Relaxed point defects in Be2Sn2AsP3 (C2)

Each is one defect in a periodic cell, named by the atoms that it adds and removes. Nearby atoms may have rearranged, and its site needn't be the most stable one. Unless it was free, the lattice is the bulk crystal's, which may come from another functional.

Te in place of one P atom (As6Be12P17Sn12Te, charge -1), loosely relaxed in r2SCAN:
48
Lattice="-3.7053 8.189 -4.8905 3.7053 8.189 4.8905 4.8292 0 -9.7912" pbc="T T T"
Be 1.7 8.117 -12.737
P 2.485 4.58 -11.754
P 2.541 9.499 -11.269
As 4.743 11.96 -9.885
Sn 3.001 13.766 -9.19
Sn 3.062 8.273 -9.118
P 1.07 6.918 -8.325
Be 5.506 11.003 -7.982
Be 5.698 5.57 -7.918
Be -0.63 8.248 -7.86
Te 3.625 4.324 -7.429
P 3.707 9.92 -7.313
P 3.532 15.369 -7.308
Be 1.863 10.989 -6.812
Be 1.626 5.587 -6.706
P 0.046 4.146 -6.362
P 0.197 9.671 -6.441
P 6.204 6.951 -6.343
Sn 4.304 13.766 -5.539
Sn 4.174 8.251 -5.446
Sn 4.38 2.641 -5.338
As 2.387 1.074 -4.865
As 2.527 11.991 -4.887
As 2.309 6.589 -4.841
Sn 6.468 10.818 -4.712
Sn 0.597 2.865 -4.262
Sn 0.268 8.251 -4.29
Sn 0.655 13.692 -4.256
P 4.813 4.195 -3.405
P -1.281 12.299 -3.443
P 4.724 9.509 -3.342
P -1.694 6.455 -3.197
Be 3.078 5.496 -3.011
Be 3.072 10.885 -2.978
P 1.229 9.872 -2.505
P 1.302 4.418 -2.416
P 1.243 15.333 -2.426
Be -0.618 10.871 -1.951
Be 5.433 8.17 -1.855
Be -0.421 5.472 -1.794
P 3.789 6.844 -1.429
Sn 1.908 8.34 -0.654
Sn 1.929 2.752 -0.639
Sn 1.792 13.669 -0.613
As 0.094 1.037 0.027
As 0.116 6.603 0.039
P 2.391 9.651 1.471
Be 3.126 8.228 3.006

Te in place of one P atom (As16Be32P47Sn32Te, charge +1), relaxed in r2SCAN:
128
Lattice="4.8292 10.9186 -9.7912 -4.8292 10.9186 9.7912 14.6545 0 -4.9058" pbc="T T T"
P 18.239 9.837 -12.269
Be 16.418 10.922 -11.702
P 14.734 9.586 -11.263
Sn 12.803 10.985 -10.434
As 10.967 9.277 -9.794
As 17.037 12.002 -9.782
Sn 15.224 8.253 -9.176
Sn 9.11 10.981 -9.196
Sn 15.186 13.721 -9.166
P 7.183 9.556 -8.369
P 13.291 6.862 -8.34
P 13.282 12.31 -8.337
Be 5.396 10.756 -8.078
Be 11.584 8.191 -7.893
Be 11.606 13.656 -7.906
P 15.852 4.415 -7.357
P 9.737 7.14 -7.35
P 15.847 9.869 -7.353
P 9.777 12.592 -7.376
P 15.853 15.332 -7.354
Be 8.085 13.814 -6.851
Be 14.013 5.463 -6.796
Be 7.887 8.173 -6.801
Be 14.011 10.919 -6.79
Be 14.012 16.379 -6.797
P 12.321 4.13 -6.368
P 6.202 6.847 -6.364
P 12.319 9.584 -6.369
Te 6.194 12.316 -6.356
P 12.324 15.044 -6.371
Sn 10.388 5.523 -5.531
Sn 4.27 8.235 -5.537
Sn 10.405 10.994 -5.526
Sn 10.413 16.464 -5.534
Sn 4.057 13.867 -5.439
As 14.658 1.106 -4.949
As 8.549 3.82 -4.897
As 2.422 6.547 -4.892
As 8.587 9.245 -4.91
As 8.576 14.77 -4.884
Sn 12.796 2.792 -4.285
Sn 6.692 5.517 -4.273
Sn 12.81 8.259 -4.278
Sn 12.816 13.717 -4.282
Sn 6.697 16.462 -4.284
Sn 12.793 19.149 -4.302
Sn 6.75 10.834 -4.055
P 10.87 1.401 -3.446
P 4.754 4.131 -3.441
P 10.876 6.864 -3.446
P 4.71 9.552 -3.414
P 10.881 12.324 -3.44
P 4.763 15.09 -3.384
P 10.871 17.778 -3.438
Be 9.167 2.735 -2.998
Be 3.049 5.459 -2.996
Be 9.177 8.179 -2.99
Be 3.037 10.929 -2.971
Be 9.181 13.648 -2.994
Be 3.04 16.402 -2.977
Be 9.169 19.114 -2.999
P 7.32 1.686 -2.457
P 13.424 4.453 -2.493
P 7.317 7.141 -2.458
P 13.438 9.875 -2.46
P 13.438 15.331 -2.46
P 7.321 18.064 -2.454
P 7.33 12.609 -2.406
Be 5.483 2.735 -1.9
Be 11.585 5.48 -1.903
Be 5.471 8.169 -1.88
Be 11.599 10.92 -1.898
Be 5.469 13.643 -1.871
Be 11.598 16.376 -1.9
Be 5.481 19.113 -1.898
P 3.791 1.398 -1.481
P 9.906 4.129 -1.475
P 3.779 6.855 -1.473
P 9.906 9.586 -1.474
P 3.78 12.317 -1.457
P 9.905 15.045 -1.47
P 3.794 17.778 -1.466
Sn 1.852 19.152 -0.663
Sn 1.874 2.801 -0.644
Sn 7.978 5.529 -0.639
Sn 1.857 8.257 -0.627
Sn 7.991 10.979 -0.596
Sn 1.848 13.716 -0.626
Sn 7.977 16.447 -0.637
As 6.139 3.823 -0.007
As 0.01 6.556 0
As 6.13 9.281 -0.002
As 0.011 12.009 0.006
As 6.134 14.745 0.006
As 0.011 17.461 0.001
Sn 4.303 5.549 0.605
Sn 10.394 8.253 0.612
Sn 4.275 10.984 0.628
Sn 10.401 13.714 0.615
Sn 4.271 16.443 0.622
P 2.361 4.171 1.431
P 8.461 6.862 1.452
P 2.34 9.594 1.46
P 8.464 12.333 1.464
P 2.34 15.05 1.46
Be 0.643 5.482 1.901
Be 6.756 8.195 1.896
Be 0.634 10.924 1.905
Be 6.751 13.653 1.903
Be 0.632 16.376 1.901
P 4.906 7.153 2.441
P 11.025 9.873 2.426
P 4.903 12.604 2.442
Be 3.066 8.198 3.003
Be 9.18 10.917 2.976
Be 3.062 13.649 3.003
P 1.369 6.869 3.426
P 7.49 9.589 3.417
P 1.371 12.317 3.428
Sn -0.562 8.264 4.266
Sn 5.558 10.983 4.254
Sn -0.558 13.713 4.261
As -2.4 6.555 4.901
As 3.718 9.283 4.896
As -2.401 12.011 4.896
Sn 1.863 10.987 5.514
P -0.07 9.595 6.354
Be -1.779 10.92 6.79

Te in place of one P atom (As6Be12P17Sn12Te, charge +1), loosely relaxed in HSE06:
48
Lattice="-3.7053 8.189 -4.8905 3.7053 8.189 4.8905 4.8292 0 -9.7912" pbc="T T T"
Be 1.7 8.038 -12.969
P 2.492 4.124 -11.26
Te 2.48 9.593 -11.24
Sn 2.981 2.801 -9.173
Sn 2.959 13.704 -9.19
Sn 3.031 8.117 -8.952
P 1.003 6.829 -8.303
Be 5.493 5.458 -7.89
Be -0.663 8.202 -7.881
Be 5.466 10.912 -7.892
P 3.613 4.454 -7.374
P 3.6 15.301 -7.36
P 3.629 9.881 -7.294
Be 1.761 5.46 -6.781
Be 1.77 10.912 -6.775
P 0.082 4.115 -6.357
P 6.195 6.863 -6.368
P 0.077 9.589 -6.366
Sn 4.289 8.259 -5.483
Sn 4.278 13.706 -5.529
Sn 4.054 2.944 -5.433
As 2.367 1.086 -4.877
As 2.417 6.558 -4.892
As 2.423 12.017 -4.897
Sn 0.519 2.802 -4.254
Sn 0.563 8.267 -4.287
Sn 0.586 13.745 -4.299
P 4.748 4.161 -3.38
P -1.342 6.836 -3.45
P 4.781 9.599 -3.418
Be 3.039 5.485 -2.984
Be 3.089 10.923 -3.013
P 1.266 9.867 -2.474
P 1.206 15.337 -2.457
P 1.207 4.411 -2.443
Be -0.437 11.071 -1.953
Be -0.642 5.445 -1.903
Be 5.486 8.197 -1.906
P 3.776 6.886 -1.477
Sn 1.884 13.724 -0.652
Sn 1.881 2.806 -0.63
Sn 1.858 8.272 -0.622
As -0.001 1.107 -0.053
As 0.034 6.518 -0.012
As 0.035 12.036 0.013
P 2.377 4.161 1.446
P 2.319 9.584 1.471
Be 3.063 8.184 2.974

Te in place of one P atom (As6Be12P17Sn12Te, atomic moments summing to 0.4 μB), loosely relaxed in HSE06:
48
Lattice="-3.7053 8.189 -4.8905 3.7053 8.189 4.8905 4.8292 0 -9.7912" pbc="T T T"
Be 1.701 8.03 -12.976
P 2.495 4.12 -11.268
Te 2.489 9.597 -11.281
Sn 2.988 2.801 -9.164
Sn 2.959 13.698 -9.186
Sn 3.011 8.122 -8.952
P 0.994 6.825 -8.278
Be 5.491 5.459 -7.891
Be -0.664 8.199 -7.876
Be 5.464 10.908 -7.885
P 3.615 4.469 -7.373
P 3.597 15.31 -7.366
P 3.629 9.889 -7.292
Be 1.764 5.459 -6.778
Be 1.773 10.911 -6.775
P 0.09 4.114 -6.372
P 6.198 6.859 -6.38
P 0.082 9.588 -6.376
Sn 4.298 8.265 -5.485
Sn 4.283 13.714 -5.533
Sn 4.067 2.94 -5.436
As 2.365 1.07 -4.87
As 2.423 6.553 -4.892
As 2.422 12.015 -4.898
Sn 0.509 2.797 -4.253
Sn 0.568 8.27 -4.277
Sn 0.578 13.755 -4.296
P 4.746 4.16 -3.362
P -1.34 6.834 -3.443
P 4.783 9.603 -3.404
Be 3.036 5.481 -2.982
Be 3.094 10.926 -3.018
P 1.271 9.887 -2.475
P 1.207 15.35 -2.454
P 1.204 4.416 -2.443
Be -0.434 11.078 -1.953
Be -0.643 5.443 -1.903
Be 5.485 8.197 -1.904
P 3.773 6.889 -1.494
Sn 1.886 13.719 -0.656
Sn 1.881 2.804 -0.628
Sn 1.85 8.273 -0.628
As -0.003 1.097 -0.059
As 0.025 6.513 -0.01
As 0.037 12.026 0.018
P 2.372 4.161 1.459
P 2.311 9.575 1.483
Be 3.062 8.18 2.97
